Relaxed structures: Pm-3m ZrRu(110) on Fm-3m Cu(111)

4 cells of ZrRu(110) on 11 of Cu(111), with [001] along [2-31]; the film is strained by +3.9% and −2.5% in the plane and +0.0% along its normal. The learned potential PET-MAD placed the film on the substrate, for up to three pairs of terminations. DFT then relaxed up to 6 Å on each side of the interface, with the rest of the substrate held and the rest of the film rigid, and the same atoms of each slab alone.

The interface (66 Cu, 20 Ru and 20 Zr atoms), relaxed in r2SCAN+rVV10:
106
Lattice="-1.262 6.5574 0 -8.8338 -2.1858 0 0 0 35.84" pbc="T T F"
Cu -7.571 -1.462 7.042
Cu -8.833 0.724 7.042
Cu -6.309 0.724 7.042
Cu -3.785 0.724 7.042
Cu -1.261 0.724 7.042
Cu -7.571 2.909 7.042
Cu -5.047 2.909 7.042
Cu -2.523 2.909 7.042
Cu -6.309 5.095 7.042
Cu -3.785 5.095 7.042
Cu -1.261 5.095 7.042
Cu -8.834 -0.734 9.069
Cu -6.31 -0.734 9.069
Cu -3.786 -0.734 9.069
Cu -7.572 1.452 9.069
Cu -5.048 1.452 9.069
Cu -2.524 1.452 9.069
Cu -8.834 3.638 9.069
Cu -6.31 3.638 9.069
Cu -3.786 3.638 9.069
Cu -1.262 3.638 9.069
Cu -2.524 5.824 9.069
Cu -8.829 -2.184 11.102
Cu -7.567 0.002 11.102
Cu -5.043 0.002 11.102
Cu -2.519 0.002 11.102
Cu -8.829 2.188 11.102
Cu -6.305 2.188 11.102
Cu -3.781 2.188 11.102
Cu -1.257 2.188 11.102
Cu -7.567 4.374 11.102
Cu -5.043 4.374 11.102
Cu -2.519 4.374 11.102
Cu -8.806 0.731 13.139
Cu -1.26 0.75 13.126
Cu -2.526 2.912 13.139
Cu -3.792 5.1 13.133
Cu -1.25 5.116 13.126
Cu -7.56 -1.458 13.168
Cu -6.309 0.733 13.167
Cu -3.783 0.725 13.178
Cu -7.572 2.915 13.19
Cu -5.077 2.904 13.156
Cu -6.315 5.093 13.18
Cu -3.846 3.597 15.135
Cu -1.208 3.657 15.104
Cu -2.525 5.87 15.111
Cu -3.773 -0.777 15.217
Cu -8.829 -0.714 15.193
Cu -6.316 -0.694 15.235
Cu -5.037 1.43 15.237
Cu -2.499 1.453 15.232
Cu -7.572 1.478 15.277
Cu -6.336 3.637 15.312
Cu -8.843 3.664 15.253
Cu -2.536 4.354 16.928
Cu -1.225 2.353 17.241
Cu -4.937 -0.062 17.281
Cu -2.529 -0.132 17.285
Cu -7.674 0.037 17.325
Cu -0.127 0.046 17.267
Cu -3.679 2.141 17.284
Cu -7.65 4.516 17.318
Cu -6.247 2.052 17.352
Cu -8.832 2.35 17.419
Cu -5.024 4.23 17.459
Zr -1.86 1.197 19.546
Zr -2.477 4.492 19.466
Zr -6.262 0.105 19.596
Zr -6.903 3.384 19.591
Ru -3.742 -0.92 19.671
Ru -8.794 1.118 19.674
Ru -4.421 2.316 19.689
Ru -9.385 4.472 19.669
Zr -8.483 -0.452 21.877
Zr -4.056 0.67 21.879
Ru -6.589 1.751 21.906
Zr -9.123 2.824 21.857
Ru -2.169 2.846 21.878
Zr -4.676 3.953 21.858
Ru -7.213 5.024 21.906
Ru -2.796 6.117 21.875
Zr -6.269 0.11 24.169
Ru -8.793 1.203 24.169
Zr -1.852 1.203 24.169
Ru -4.376 2.296 24.169
Zr -6.9 3.389 24.169
Ru -9.424 4.481 24.169
Zr -2.483 4.481 24.169
Ru -5.007 5.574 24.169
Zr -8.477 -0.436 26.506
Zr -4.06 0.657 26.506
Ru -6.587 1.747 26.484
Zr -9.108 2.843 26.506
Ru -2.17 2.84 26.484
Zr -4.691 3.936 26.506
Ru -7.218 5.026 26.484
Ru -2.801 6.119 26.484
Ru -8.797 1.202 28.579
Ru -4.38 2.295 28.579
Ru -9.428 4.481 28.579
Ru -5.011 5.574 28.579
Zr -6.272 0.11 28.821
Zr -1.855 1.203 28.821
Zr -6.903 3.389 28.821
Zr -2.486 4.481 28.821

The strained slab of Pm-3m ZrRu(110) alone (20 Ru and 20 Zr atoms), relaxed in r2SCAN+rVV10:
40
Lattice="-1.262 6.5574 0 -8.8338 -2.1858 0 0 0 22.4" pbc="T T F"
Zr -6.262 0.13 6.577
Zr -1.845 1.223 6.577
Zr -6.893 3.409 6.577
Zr -2.477 4.502 6.577
Ru -8.787 1.223 6.81
Ru -4.37 2.316 6.81
Ru -9.418 4.501 6.81
Ru -5.001 5.594 6.81
Zr -8.471 -0.417 8.894
Zr -4.054 0.676 8.894
Ru -6.578 1.769 8.912
Zr -9.102 2.862 8.894
Ru -2.161 2.862 8.912
Zr -4.685 3.954 8.894
Ru -7.209 5.047 8.912
Ru -2.792 6.14 8.912
Zr -6.262 0.13 11.198
Ru -8.786 1.223 11.198
Zr -1.845 1.223 11.198
Ru -4.369 2.316 11.198
Zr -6.893 3.409 11.198
Ru -9.417 4.502 11.198
Zr -2.476 4.502 11.198
Ru -5 5.594 11.198
Zr -8.47 -0.416 13.534
Zr -4.053 0.677 13.534
Ru -6.58 1.767 13.513
Zr -9.101 2.863 13.534
Ru -2.163 2.86 13.513
Zr -4.684 3.956 13.534
Ru -7.21 5.046 13.513
Ru -2.794 6.138 13.513
Ru -8.79 1.222 15.607
Ru -4.373 2.315 15.607
Ru -9.421 4.501 15.607
Ru -5.004 5.594 15.607
Zr -6.264 0.13 15.849
Zr -1.847 1.223 15.849
Zr -6.895 3.408 15.849
Zr -2.478 4.501 15.849
